Relaxed structures from a DFT study of interstitial C at the Σ5 (310)[001] symmetric tilt grain boundary in L12 Al3Sc

They can include metastable forms and reference structures, such as a clean host or a free molecule. Learned potentials proposed many of the starting structures, and made any amorphous part.

A periodic cell (Al132CSc44), relaxed in r2SCAN with the first 24 atoms held:
177
Lattice="8.1732 0 0 4.0866 12.923 0 0 0 29.1493" pbc="T T T"
Al 3.065 8.679 0.652
Al 7.152 8.679 0.652
Al 3.065 2.18 0.864
Al 7.152 2.18 0.864
Al 1.022 0.281 1.239
Al 5.108 0.281 1.239
Al 5.108 6.674 1.205
Al 9.195 6.674 1.205
Al 3.065 4.714 1.862
Al 7.152 4.714 1.862
Sc 7.152 11.267 1.947
Sc 11.238 11.267 1.947
Al 3.065 8.885 27.265
Al 7.152 8.885 27.265
Al 3.065 2.257 27.366
Al 7.152 2.257 27.366
Sc 5.108 10.694 28.375
Sc 9.195 10.694 28.375
Al 7.152 12.734 28.604
Al 11.238 12.734 28.604
Sc 5.108 3.984 28.725
Sc 9.195 3.984 28.725
Al 3.065 6.12 28.768
Al 7.152 6.12 28.768
Al 5.107 9.311 2.432
Al 9.195 9.312 2.434
Al 1.023 2.921 2.503
Al 5.107 2.921 2.504
Sc 3.065 7.357 3.224
Sc 7.152 7.361 3.216
Al 3.066 0.925 3.253
Al 7.151 0.924 3.253
Al 5.109 11.91 3.847
Al 9.193 11.91 3.847
Al 5.111 5.434 3.856
Al 9.191 5.434 3.856
Sc 3.065 3.528 4.542
Sc 7.152 3.52 4.535
Al 11.237 9.949 4.489
Al 7.15 9.951 4.486
Al 1.023 1.571 5.148
Al 5.107 1.571 5.148
Al 5.107 8.016 5.152
Al 9.196 8.017 5.152
Al 3.064 6.092 5.84
Al 7.151 6.083 5.812
Sc 7.15 12.549 5.782
Sc 11.237 12.551 5.777
Al 5.106 10.599 6.426
Al 9.195 10.598 6.426
Al 5.107 4.156 6.472
Al 9.195 4.157 6.472
Al 3.063 2.209 7.102
Al 7.151 2.205 7.103
Sc 3.064 8.661 7.134
Sc 7.15 8.654 7.104
Al 1.02 0.276 7.721
Al 5.107 0.277 7.721
Al 5.117 6.724 7.769
Al 9.182 6.724 7.77
Al 11.236 11.264 8.336
Sc 3.062 4.788 8.441
Sc 7.149 4.778 8.415
Al 7.15 11.249 8.362
Al 5.122 9.305 9.024
Al 9.175 9.306 9.024
Al 1.019 2.84 9.061
Al 5.105 2.841 9.06
Sc 3.063 0.898 9.657
Sc 7.15 0.882 9.67
Al 7.149 7.343 9.711
Al 3.063 7.353 9.827
Al 5.124 11.918 10.286
Al 9.175 11.919 10.285
Al 5.119 5.422 10.363
Al 9.178 5.422 10.364
Sc 7.149 9.954 10.907
Sc 11.236 10.021 10.881
Al 3.062 3.41 11.016
Al 7.148 3.418 11.005
Al 1.017 1.504 11.647
Al 5.108 1.504 11.648
C 3.063 8.013 11.798
Al 5.102 8.059 11.795
Al 9.197 8.06 11.795
Al 7.15 12.511 12.304
Al 11.236 12.49 12.34
Sc 7.149 6.012 12.352
Sc 3.062 5.912 12.469
Al 5.139 3.988 12.693
Al 9.158 3.988 12.693
Al 5.141 10.718 12.8
Al 9.159 10.72 12.8
Sc 3.062 2.236 13.797
Sc 7.149 2.209 13.814
Al 1.03 0.189 14.046
Al 5.095 0.19 14.046
Sc 3.062 8.853 14.027
Sc 7.149 8.918 14.153
Al 5.156 6.744 14.259
Al 9.145 6.743 14.259
Al 5.085 4.208 15.231
Al 9.22 4.207 15.231
Al 5.092 10.727 15.435
Al 9.207 10.727 15.435
Al 3.065 6.241 15.773
Al 7.151 6.233 15.839
Al 7.152 12.639 15.841
Al 11.239 12.645 15.822
Al 5.108 8.208 16.45
Al 9.194 8.208 16.449
Sc 1.023 1.651 16.534
Sc 5.108 1.651 16.534
Al 3.065 3.598 17.022
Al 7.152 3.595 17.009
Al 7.15 10.004 17.075
Al 11.237 9.998 17.073
Sc 5.106 5.558 17.79
Sc 9.198 5.558 17.79
Al 5.109 11.995 17.828
Al 9.194 11.995 17.828
Al 3.066 1.012 18.435
Al 7.153 1.006 18.431
Al 3.065 7.488 18.426
Al 7.152 7.49 18.441
Al 1.021 2.967 19.072
Al 5.112 2.967 19.073
Sc 5.103 9.402 19.114
Sc 9.198 9.402 19.114
Al 3.064 4.902 19.725
Al 7.151 4.903 19.728
Al 7.151 11.349 19.732
Al 11.238 11.353 19.729
Sc 1.021 0.37 20.366
Sc 5.111 0.37 20.365
Al 5.109 6.835 20.391
Al 9.195 6.835 20.391
Al 3.065 2.319 21.014
Al 7.151 2.32 21.015
Al 3.066 8.767 21.047
Al 7.152 8.768 21.046
Sc 5.108 4.262 21.686
Sc 9.196 4.262 21.686
Al 5.108 10.713 21.686
Al 9.195 10.713 21.686
Al 3.065 6.198 22.32
Al 7.152 6.197 22.319
Al 7.152 12.648 22.309
Al 11.239 12.649 22.31
Al 1.022 1.673 22.946
Al 5.108 1.673 22.946
Sc 5.109 8.134 22.997
Sc 9.195 8.133 22.997
Al 3.065 3.625 23.619
Al 7.152 3.625 23.619
Al 7.152 10.073 23.644
Al 11.239 10.072 23.644
Al 5.108 5.561 24.318
Al 9.194 5.561 24.318
Sc 5.109 12.026 24.251
Sc 9.195 12.026 24.25
Al 3.066 1.021 24.879
Al 7.152 1.02 24.879
Al 3.067 7.456 24.94
Al 7.153 7.456 24.939
Sc 1.022 2.962 25.486
Sc 5.108 2.963 25.486
Al 5.108 9.482 25.59
Al 9.195 9.482 25.59
Al 7.151 11.4 26.227
Al 11.237 11.4 26.226
Al 3.065 4.859 26.341
Al 7.152 4.858 26.341
Al 1.021 0.444 26.896
Al 5.108 0.444 26.897
Sc 5.108 6.897 26.942
Sc 9.195 6.898 26.942

A periodic cell (Al132CSc44), relaxed in r2SCAN with the first 24 atoms held:
177
Lattice="8.1732 0 0 4.0866 12.923 0 0 0 29.1493" pbc="T T T"
Al 3.065 8.679 0.652
Al 7.152 8.679 0.652
Al 3.065 2.18 0.864
Al 7.152 2.18 0.864
Al 1.022 0.281 1.239
Al 5.108 0.281 1.239
Al 5.108 6.674 1.205
Al 9.195 6.674 1.205
Al 3.065 4.714 1.862
Al 7.152 4.714 1.862
Sc 7.152 11.267 1.947
Sc 11.238 11.267 1.947
Al 3.065 8.885 27.265
Al 7.152 8.885 27.265
Al 3.065 2.257 27.366
Al 7.152 2.257 27.366
Sc 5.108 10.694 28.375
Sc 9.195 10.694 28.375
Al 7.152 12.734 28.604
Al 11.238 12.734 28.604
Sc 5.108 3.984 28.725
Sc 9.195 3.984 28.725
Al 3.065 6.12 28.768
Al 7.152 6.12 28.768
Al 5.108 9.307 2.427
Al 9.194 9.307 2.429
Al 1.022 2.914 2.5
Al 5.109 2.913 2.5
Sc 3.066 7.348 3.212
Sc 7.151 7.347 3.211
Al 3.065 0.912 3.253
Al 7.153 0.912 3.253
Al 5.108 5.417 3.847
Al 9.194 5.417 3.848
Al 5.108 11.897 3.848
Al 9.194 11.9 3.846
Sc 3.066 3.501 4.531
Sc 7.151 3.502 4.531
Al 7.151 9.935 4.48
Al 11.237 9.935 4.48
Al 1.021 1.548 5.149
Al 5.108 8 5.136
Al 9.194 7.995 5.136
Al 5.108 1.546 5.151
Al 3.063 6.06 5.803
Al 7.152 6.06 5.804
Sc 7.149 12.524 5.783
Sc 11.238 12.524 5.782
Al 5.107 10.579 6.432
Al 9.194 10.574 6.424
Al 5.108 4.125 6.462
Al 9.194 4.126 6.46
Al 3.065 2.175 7.105
Al 7.148 2.175 7.106
Sc 3.068 8.631 7.088
Sc 7.145 8.631 7.088
Al 1.019 0.24 7.729
Al 5.106 0.233 7.734
Al 5.106 6.692 7.733
Al 9.193 6.693 7.732
Sc 3.068 4.75 8.403
Sc 7.143 4.75 8.403
Al 7.147 11.214 8.36
Al 11.238 11.214 8.36
Al 5.106 9.255 9.033
Al 9.192 9.27 9.004
Al 1.018 2.811 9.061
Al 5.105 2.814 9.064
Sc 3.068 0.854 9.673
Sc 7.142 0.854 9.673
Al 3.07 7.316 9.719
Al 7.14 7.316 9.72
Al 9.191 5.404 10.334
Al 5.105 11.863 10.288
Al 9.192 11.856 10.315
Al 5.104 5.438 10.361
Sc 7.155 9.915 10.902
Sc 11.229 9.914 10.902
Al 3.071 3.403 11.005
Al 7.139 3.403 11.004
Al 1.018 1.472 11.64
Al 9.193 7.985 11.579
Al 5.105 1.479 11.656
Al 5.106 8.014 11.757
Al 7.163 12.422 12.335
Al 11.221 12.423 12.334
Sc 3.022 5.998 12.383
Sc 7.189 5.998 12.382
Al 5.105 4.016 12.689
Al 9.192 3.97 12.654
Al 5.105 10.681 12.772
Al 9.191 10.449 12.86
Sc 3.074 2.202 13.797
Sc 7.135 2.202 13.796
Al 1.018 0.189 14.029
Al 5.105 0.111 14.053
Al 9.192 7.106 14.103
Al 5.106 6.738 14.216
Sc 3.207 8.966 14.189
Sc 7.003 8.967 14.19
C 9.191 9.146 14.534
Al 5.107 4.243 15.228
Al 9.197 4.313 15.168
Al 5.105 10.805 15.475
Al 9.193 10.842 15.541
Al 3.022 6.277 15.755
Al 7.191 6.276 15.755
Al 7.148 12.668 15.839
Al 11.24 12.67 15.841
Sc 1.022 1.682 16.515
Sc 5.107 1.705 16.528
Al 5.106 8.244 16.463
Al 9.194 8.298 16.476
Al 3.047 3.654 16.994
Al 7.168 3.654 16.993
Al 7.092 10.08 17.173
Al 11.293 10.081 17.174
Sc 5.107 5.595 17.782
Sc 9.194 5.625 17.768
Al 5.107 12.052 17.877
Al 9.194 12.075 17.883
Al 3.06 1.066 18.445
Al 7.157 1.066 18.444
Al 3.076 7.536 18.417
Al 7.139 7.537 18.416
Al 1.022 3.018 19.059
Al 5.109 3.012 19.069
Sc 9.193 9.456 19.106
Sc 5.106 9.441 19.167
Al 3.061 4.944 19.715
Al 7.154 4.944 19.715
Al 7.147 11.402 19.758
Al 11.241 11.402 19.757
Sc 1.022 0.423 20.39
Sc 5.109 0.421 20.39
Al 5.108 6.865 20.394
Al 9.194 6.878 20.38
Al 3.063 2.364 21.018
Al 7.151 2.364 21.017
Al 3.061 8.801 21.058
Al 7.155 8.802 21.057
Sc 5.108 4.295 21.684
Sc 9.195 4.3 21.683
Al 5.108 10.749 21.708
Al 9.194 10.745 21.697
Al 3.065 6.226 22.319
Al 7.151 6.226 22.319
Al 7.152 12.685 22.326
Al 11.237 12.685 22.325
Al 1.022 1.709 22.956
Al 5.108 1.708 22.957
Sc 5.108 8.158 23.002
Sc 9.195 8.157 23.001
Al 3.065 3.652 23.623
Al 7.152 3.652 23.624
Al 7.153 10.096 23.652
Al 11.238 10.095 23.653
Al 5.108 5.581 24.321
Al 9.194 5.582 24.319
Sc 9.196 12.049 24.261
Sc 5.109 12.05 24.26
Al 3.066 1.041 24.884
Al 7.152 1.042 24.884
Al 3.067 7.471 24.941
Al 7.152 7.47 24.941
Sc 1.022 2.981 25.493
Sc 5.108 2.981 25.494
Al 5.108 9.495 25.594
Al 9.195 9.496 25.594
Al 7.151 11.409 26.23
Al 11.238 11.409 26.231
Al 3.065 4.87 26.342
Al 7.152 4.87 26.342
Al 1.022 0.453 26.902
Al 5.108 0.454 26.901
Sc 5.108 6.905 26.946
Sc 9.195 6.905 26.943

A periodic cell (Al132CSc44), relaxed in r2SCAN with the first 24 atoms held:
177
Lattice="8.1732 0 0 4.0866 12.923 0 0 0 29.1493" pbc="T T T"
Al 3.065 8.679 0.652
Al 7.152 8.679 0.652
Al 3.065 2.18 0.864
Al 7.152 2.18 0.864
Al 1.022 0.281 1.239
Al 5.108 0.281 1.239
Al 5.108 6.674 1.205
Al 9.195 6.674 1.205
Al 3.065 4.714 1.862
Al 7.152 4.714 1.862
Sc 7.152 11.267 1.947
Sc 11.238 11.267 1.947
Al 3.065 8.885 27.265
Al 7.152 8.885 27.265
Al 3.065 2.257 27.366
Al 7.152 2.257 27.366
Sc 5.108 10.694 28.375
Sc 9.195 10.694 28.375
Al 7.152 12.734 28.604
Al 11.238 12.734 28.604
Sc 5.108 3.984 28.725
Sc 9.195 3.984 28.725
Al 3.065 6.12 28.768
Al 7.152 6.12 28.768
Al 5.108 9.31 2.432
Al 9.194 9.31 2.432
Al 1.022 2.918 2.503
Al 5.108 2.918 2.503
Sc 3.065 7.353 3.217
Sc 7.152 7.354 3.218
Al 3.066 0.919 3.255
Al 7.152 0.918 3.253
Al 5.108 5.426 3.853
Al 9.194 5.426 3.852
Al 5.108 11.904 3.85
Al 9.194 11.904 3.85
Sc 3.066 3.514 4.539
Sc 7.152 3.514 4.536
Al 7.15 9.944 4.489
Al 11.238 9.943 4.489
Al 5.108 8.009 5.148
Al 9.194 8.008 5.148
Al 1.021 1.56 5.152
Al 5.108 1.56 5.152
Al 3.063 6.075 5.816
Al 7.15 6.074 5.817
Sc 7.15 12.538 5.788
Sc 11.237 12.538 5.785
Al 5.107 10.587 6.432
Al 9.194 10.588 6.433
Al 5.108 4.144 6.471
Al 9.193 4.144 6.471
Al 3.064 2.197 7.109
Al 7.15 2.196 7.106
Sc 3.063 8.642 7.109
Sc 7.15 8.645 7.109
Al 1.02 0.258 7.729
Al 5.107 0.258 7.729
Al 5.109 6.71 7.751
Al 9.191 6.71 7.75
Sc 3.063 4.777 8.424
Sc 7.149 4.771 8.427
Al 7.149 11.232 8.364
Al 11.236 11.231 8.361
Al 5.107 9.278 9.041
Al 9.192 9.278 9.041
Al 1.021 2.832 9.066
Al 5.104 2.831 9.065
Sc 3.062 0.872 9.669
Sc 7.15 0.879 9.667
Al 3.063 7.344 9.748
Al 7.149 7.339 9.759
Al 5.105 11.882 10.291
Al 9.193 11.882 10.291
Al 5.108 5.447 10.374
Al 9.189 5.448 10.374
Sc 11.236 9.943 10.904
Sc 7.149 9.952 10.905
Al 3.063 3.412 11.02
Al 7.149 3.42 11.01
Al 1.033 1.498 11.644
Al 5.094 1.498 11.644
Al 5.115 8.043 11.76
Al 9.183 8.043 11.759
Al 7.149 12.469 12.341
Al 11.236 12.454 12.287
Sc 3.062 6.013 12.371
Sc 7.15 5.964 12.42
Al 5.081 3.993 12.688
Al 9.218 3.992 12.687
Al 5.104 10.644 12.78
Al 9.195 10.644 12.78
Sc 7.149 2.213 13.736
Sc 3.063 2.203 13.945
Al 0.982 0.154 14.007
Al 5.141 0.154 14.007
Al 5.109 6.843 14.187
Al 9.192 6.846 14.189
Sc 3.064 8.944 14.158
Sc 7.15 8.939 14.15
Al 5.299 4.328 15.191
Al 9.004 4.33 15.19
Al 5.146 10.737 15.427
Al 9.154 10.737 15.428
Al 3.066 6.217 15.747
Al 7.152 6.348 15.813
Al 11.237 12.546 15.806
Al 7.151 12.725 15.799
C 3.066 1.758 16.374
Al 5.09 8.211 16.445
Al 9.214 8.212 16.445
Sc 0.888 1.699 16.497
Sc 5.243 1.701 16.497
Al 3.065 3.658 16.979
Al 7.152 3.693 17.123
Al 7.15 10.031 17.079
Al 11.238 9.998 17.064
Sc 5.099 5.572 17.803
Sc 9.204 5.574 17.803
Al 5.116 11.999 17.813
Al 9.191 11.999 17.813
Al 3.065 1.04 18.33
Al 3.065 7.488 18.43
Al 7.152 7.507 18.434
Al 7.152 1.012 18.472
Al 1.012 3.002 19.093
Al 5.12 3.002 19.093
Sc 5.108 9.413 19.111
Sc 9.195 9.412 19.111
Al 3.065 4.907 19.741
Al 7.151 4.936 19.744
Al 7.151 11.361 19.691
Al 11.238 11.363 19.735
Sc 1.036 0.391 20.34
Sc 5.095 0.391 20.339
Al 5.106 6.851 20.4
Al 9.197 6.852 20.4
Al 7.151 2.333 21.018
Al 3.064 2.355 20.99
Al 7.152 8.784 21.05
Al 3.065 8.781 21.052
Sc 5.107 4.281 21.696
Sc 9.196 4.281 21.697
Al 5.109 10.727 21.679
Al 9.194 10.727 21.679
Al 3.065 6.215 22.328
Al 7.151 6.215 22.33
Al 7.153 12.667 22.286
Al 11.239 12.663 22.301
Al 1.02 1.685 22.94
Al 5.109 1.685 22.94
Sc 5.109 8.146 23.003
Sc 9.195 8.146 23.003
Al 3.065 3.635 23.624
Al 7.152 3.635 23.625
Al 7.152 10.082 23.64
Al 11.239 10.088 23.637
Sc 5.112 12.037 24.243
Sc 9.192 12.037 24.243
Al 5.109 5.57 24.326
Al 9.194 5.571 24.326
Al 3.066 1.03 24.875
Al 7.152 1.028 24.872
Al 3.066 7.464 24.942
Al 7.153 7.462 24.943
Sc 1.022 2.967 25.487
Sc 5.109 2.967 25.487
Al 5.108 9.491 25.591
Al 9.195 9.491 25.59
Al 7.151 11.405 26.224
Al 11.238 11.406 26.223
Al 3.065 4.863 26.344
Al 7.152 4.862 26.342
Al 1.022 0.446 26.895
Al 5.108 0.447 26.895
Sc 5.107 6.902 26.945
Sc 9.195 6.902 26.945

A periodic cell (Al132CSc44), relaxed in r2SCAN with the first 24 atoms held:
177
Lattice="8.1732 0 0 4.0866 12.923 0 0 0 29.1493" pbc="T T T"
Al 3.065 8.679 0.652
Al 7.152 8.679 0.652
Al 3.065 2.18 0.864
Al 7.152 2.18 0.864
Al 1.022 0.281 1.239
Al 5.108 0.281 1.239
Al 5.108 6.674 1.205
Al 9.195 6.674 1.205
Al 3.065 4.714 1.862
Al 7.152 4.714 1.862
Sc 7.152 11.267 1.947
Sc 11.238 11.267 1.947
Al 3.065 8.885 27.265
Al 7.152 8.885 27.265
Al 3.065 2.257 27.366
Al 7.152 2.257 27.366
Sc 5.108 10.694 28.375
Sc 9.195 10.694 28.375
Al 7.152 12.734 28.604
Al 11.238 12.734 28.604
Sc 5.108 3.984 28.725
Sc 9.195 3.984 28.725
Al 3.065 6.12 28.768
Al 7.152 6.12 28.768
Al 5.108 9.314 2.43
Al 9.195 9.314 2.43
Al 1.022 2.923 2.501
Al 5.109 2.923 2.501
Sc 3.065 7.361 3.214
Sc 7.152 7.362 3.213
Al 3.066 0.925 3.251
Al 7.152 0.926 3.251
Al 5.108 5.435 3.847
Al 9.194 5.436 3.848
Al 5.108 11.914 3.846
Al 9.194 11.913 3.846
Sc 3.066 3.526 4.532
Sc 7.152 3.526 4.532
Al 7.151 9.955 4.485
Al 11.237 9.955 4.484
Al 1.022 1.574 5.144
Al 5.108 1.574 5.144
Al 5.108 8.023 5.141
Al 9.194 8.023 5.141
Al 3.064 6.091 5.809
Al 7.151 6.09 5.809
Sc 7.15 12.553 5.779
Sc 11.237 12.555 5.779
Al 5.108 10.607 6.427
Al 9.194 10.607 6.427
Al 5.108 4.163 6.463
Al 9.194 4.163 6.463
Al 3.064 2.215 7.101
Al 7.15 2.219 7.096
Sc 3.063 8.666 7.098
Sc 7.15 8.665 7.102
Al 1.023 0.283 7.718
Al 5.104 0.283 7.718
Al 5.106 6.733 7.739
Al 9.193 6.733 7.739
Al 11.236 11.26 8.349
Sc 3.063 4.799 8.412
Sc 7.149 4.797 8.416
Al 7.149 11.258 8.358
Al 5.107 9.305 9.029
Al 9.192 9.304 9.029
Al 1.022 2.863 9.054
Al 5.103 2.863 9.055
Sc 7.149 0.919 9.639
Sc 3.062 0.907 9.667
Al 3.063 7.369 9.735
Al 7.149 7.372 9.741
Al 5.103 11.915 10.282
Al 9.196 11.916 10.282
Al 5.104 5.482 10.36
Al 9.193 5.483 10.36
Sc 7.149 9.972 10.898
Sc 11.236 9.968 10.872
Al 3.063 3.459 11.005
Al 7.149 3.458 11.006
Al 1.018 1.538 11.629
Al 5.109 1.538 11.629
Al 5.101 8.081 11.765
Al 9.197 8.08 11.764
Al 7.149 12.477 12.325
Al 11.236 12.518 12.25
Sc 3.063 6.042 12.367
Sc 7.15 6.044 12.37
Al 5.106 4.057 12.687
Al 9.192 4.056 12.686
Al 5.064 10.684 12.757
Al 9.235 10.685 12.758
Sc 3.063 2.233 13.78
Sc 7.15 2.254 13.777
Al 0.976 0.216 13.999
Al 5.151 0.216 13.999
Al 5.101 6.803 14.209
Al 9.201 6.804 14.209
Sc 3.064 8.977 14.179
Sc 7.152 8.954 14.162
Al 5.122 4.23 15.23
Al 9.186 4.231 15.229
Al 5.17 10.743 15.404
Al 9.131 10.744 15.406
C 7.15 10.755 15.454
Al 7.151 12.725 15.72
Al 3.066 6.228 15.796
Al 7.152 6.26 15.803
Al 11.239 12.587 15.823
Sc 1.009 1.633 16.515
Sc 5.121 1.633 16.517
Al 5.05 8.159 16.498
Al 9.255 8.16 16.498
Al 3.065 3.577 17.006
Al 7.152 3.589 17.016
Al 11.238 10.024 17.082
Al 7.15 9.947 17.259
Sc 5.103 5.523 17.807
Sc 9.202 5.524 17.807
Al 5.055 11.992 17.869
Al 9.248 11.992 17.869
Al 3.065 0.971 18.414
Al 7.152 1.009 18.449
Al 3.066 7.466 18.427
Al 7.153 7.465 18.413
Al 1.036 2.947 19.069
Al 5.097 2.946 19.07
Sc 5.09 9.386 19.139
Sc 9.213 9.386 19.139
Al 3.065 4.885 19.732
Al 7.152 4.878 19.729
Al 7.151 11.345 19.74
Al 11.238 11.354 19.757
Sc 1.023 0.373 20.394
Sc 5.109 0.373 20.394
Al 5.113 6.819 20.399
Al 9.192 6.819 20.398
Al 3.065 2.311 21.018
Al 7.152 2.313 21.018
Al 3.066 8.758 21.061
Al 7.153 8.758 21.056
Sc 5.109 4.251 21.688
Sc 9.196 4.251 21.687
Al 5.116 10.708 21.699
Al 9.189 10.707 21.699
Al 3.066 6.189 22.328
Al 7.152 6.188 22.324
Al 7.152 12.645 22.323
Al 11.239 12.645 22.321
Al 1.019 1.672 22.956
Al 5.111 1.672 22.956
Sc 5.11 8.126 23.005
Sc 9.195 8.126 23.004
Al 3.065 3.621 23.624
Al 7.153 3.624 23.627
Al 7.153 10.067 23.652
Al 11.239 10.068 23.654
Al 5.108 5.557 24.323
Al 9.195 5.557 24.323
Sc 5.11 12.025 24.257
Sc 9.195 12.024 24.256
Al 3.066 1.018 24.886
Al 7.153 1.019 24.888
Al 3.066 7.452 24.944
Al 7.153 7.451 24.943
Sc 1.022 2.961 25.491
Sc 5.109 2.961 25.491
Al 5.108 9.48 25.593
Al 9.196 9.48 25.593
Al 7.151 11.398 26.231
Al 11.238 11.398 26.231
Al 3.065 4.858 26.342
Al 7.152 4.857 26.344
Al 1.022 0.444 26.901
Al 5.108 0.444 26.901
Sc 5.109 6.898 26.944
Sc 9.195 6.898 26.944

A periodic cell (Al132CSc44), relaxed in r2SCAN with the first 24 atoms held:
177
Lattice="8.1732 0 0 4.0866 12.923 0 0 0 29.1493" pbc="T T T"
Al 3.065 8.679 0.652
Al 7.152 8.679 0.652
Al 3.065 2.18 0.864
Al 7.152 2.18 0.864
Al 1.022 0.281 1.239
Al 5.108 0.281 1.239
Al 5.108 6.674 1.205
Al 9.195 6.674 1.205
Al 3.065 4.714 1.862
Al 7.152 4.714 1.862
Sc 7.152 11.267 1.947
Sc 11.238 11.267 1.947
Al 3.065 8.885 27.265
Al 7.152 8.885 27.265
Al 3.065 2.257 27.366
Al 7.152 2.257 27.366
Sc 5.108 10.694 28.375
Sc 9.195 10.694 28.375
Al 7.152 12.734 28.604
Al 11.238 12.734 28.604
Sc 5.108 3.984 28.725
Sc 9.195 3.984 28.725
Al 3.065 6.12 28.768
Al 7.152 6.12 28.768
Al 5.108 9.314 2.431
Al 9.195 9.315 2.432
Al 1.022 2.924 2.502
Al 5.108 2.922 2.502
Sc 3.065 7.362 3.217
Sc 7.151 7.362 3.217
Al 3.065 0.925 3.252
Al 7.152 0.924 3.253
Al 5.108 5.436 3.85
Al 9.194 5.435 3.848
Al 5.107 11.915 3.848
Al 9.194 11.914 3.848
Sc 3.067 3.526 4.532
Sc 7.15 3.526 4.532
Al 7.15 9.957 4.488
Al 11.237 9.957 4.488
Al 1.021 1.575 5.145
Al 5.108 1.573 5.148
Al 5.107 8.024 5.145
Al 9.194 8.024 5.145
Al 3.061 6.092 5.813
Al 7.154 6.091 5.813
Sc 7.15 12.554 5.785
Sc 11.236 12.554 5.785
Al 5.107 10.608 6.434
Al 9.194 10.607 6.433
Al 5.107 4.163 6.465
Al 9.194 4.159 6.464
Al 3.067 2.216 7.1
Al 7.146 2.216 7.1
Sc 3.064 8.67 7.103
Sc 7.149 8.67 7.103
Al 1.02 0.279 7.726
Al 5.107 0.276 7.725
Al 5.106 6.736 7.738
Al 9.193 6.737 7.747
Sc 3.059 4.798 8.421
Sc 7.152 4.798 8.422
Al 7.151 11.257 8.367
Al 11.234 11.258 8.366
Al 1.019 2.859 9.035
Al 5.106 9.305 9.041
Al 9.193 9.309 9.041
Al 5.105 2.857 9.059
Sc 3.065 0.904 9.663
Sc 7.147 0.905 9.662
Al 3.065 7.381 9.735
Al 7.147 7.382 9.736
Al 5.105 5.497 10.345
Al 9.192 5.472 10.348
Al 5.106 11.906 10.288
Al 9.193 11.911 10.299
Sc 7.146 9.979 10.917
Sc 11.24 9.978 10.917
Al 3.047 3.452 11.007
Al 7.164 3.452 11.007
Al 1.019 1.522 11.595
Al 5.107 1.533 11.622
Al 5.107 8.084 11.771
Al 9.193 8.069 11.766
Sc 3.047 6.035 12.342
Sc 7.165 6.034 12.342
Al 7.141 12.51 12.328
Al 11.246 12.511 12.327
Al 9.192 3.976 12.726
Al 5.105 4.105 12.666
Al 5.106 10.683 12.793
Al 9.194 10.658 12.797
Sc 3.207 2.261 13.809
Sc 7.005 2.264 13.81
Al 5.107 0.137 14.043
Al 1.02 0.344 14.03
C 1.019 2.487 14.187
Al 5.108 6.786 14.167
Al 9.194 6.753 14.189
Sc 3.075 8.934 14.155
Sc 7.138 8.935 14.153
Al 5.109 4.234 15.244
Al 9.194 4.231 15.291
Al 5.106 10.762 15.443
Al 9.192 10.707 15.451
Al 3.076 6.231 15.778
Al 7.14 6.23 15.779
Al 7.144 12.626 15.834
Al 11.245 12.625 15.834
Al 5.108 8.204 16.423
Al 9.196 8.172 16.432
Sc 5.108 1.641 16.535
Sc 1.021 1.693 16.465
Al 3.095 3.61 17.077
Al 7.121 3.609 17.078
Al 7.143 9.991 17.078
Al 11.244 9.991 17.076
Sc 9.195 5.536 17.797
Sc 5.108 5.574 17.812
Al 5.108 12.005 17.833
Al 9.194 11.988 17.832
Al 3.059 1.004 18.429
Al 7.157 1.004 18.429
Al 3.063 7.48 18.432
Al 7.153 7.481 18.431
Al 1.021 2.955 19.086
Al 5.109 2.962 19.081
Sc 5.107 9.388 19.116
Sc 9.194 9.393 19.106
Al 3.063 4.899 19.735
Al 7.151 4.899 19.735
Al 7.148 11.346 19.729
Al 11.24 11.346 19.729
Sc 1.022 0.365 20.369
Sc 5.109 0.363 20.368
Al 5.109 6.833 20.401
Al 9.195 6.828 20.395
Al 3.062 2.313 21.019
Al 7.153 2.313 21.019
Al 3.064 8.762 21.047
Al 7.153 8.762 21.048
Sc 5.109 4.259 21.69
Sc 9.195 4.259 21.695
Al 5.108 10.707 21.687
Al 9.195 10.705 21.685
Al 3.064 6.194 22.327
Al 7.152 6.195 22.326
Al 7.151 12.644 22.31
Al 11.239 12.644 22.31
Al 5.108 1.669 22.948
Al 1.021 1.669 22.951
Sc 5.109 8.129 23.001
Sc 9.195 8.13 23.001
Al 3.066 3.621 23.623
Al 7.152 3.621 23.624
Al 7.153 10.069 23.644
Al 11.239 10.069 23.644
Al 5.108 5.557 24.324
Al 9.195 5.559 24.324
Sc 5.109 12.023 24.252
Sc 9.196 12.023 24.25
Al 3.065 1.019 24.879
Al 7.153 1.018 24.88
Al 3.066 7.452 24.943
Al 7.154 7.452 24.943
Sc 1.022 2.961 25.489
Sc 5.108 2.96 25.488
Al 5.108 9.48 25.591
Al 9.195 9.48 25.592
Al 7.151 11.399 26.227
Al 11.237 11.399 26.227
Al 3.066 4.858 26.343
Al 7.152 4.857 26.345
Al 1.021 0.442 26.897
Al 5.108 0.444 26.898
Sc 5.108 6.898 26.945
Sc 9.195 6.896 26.944
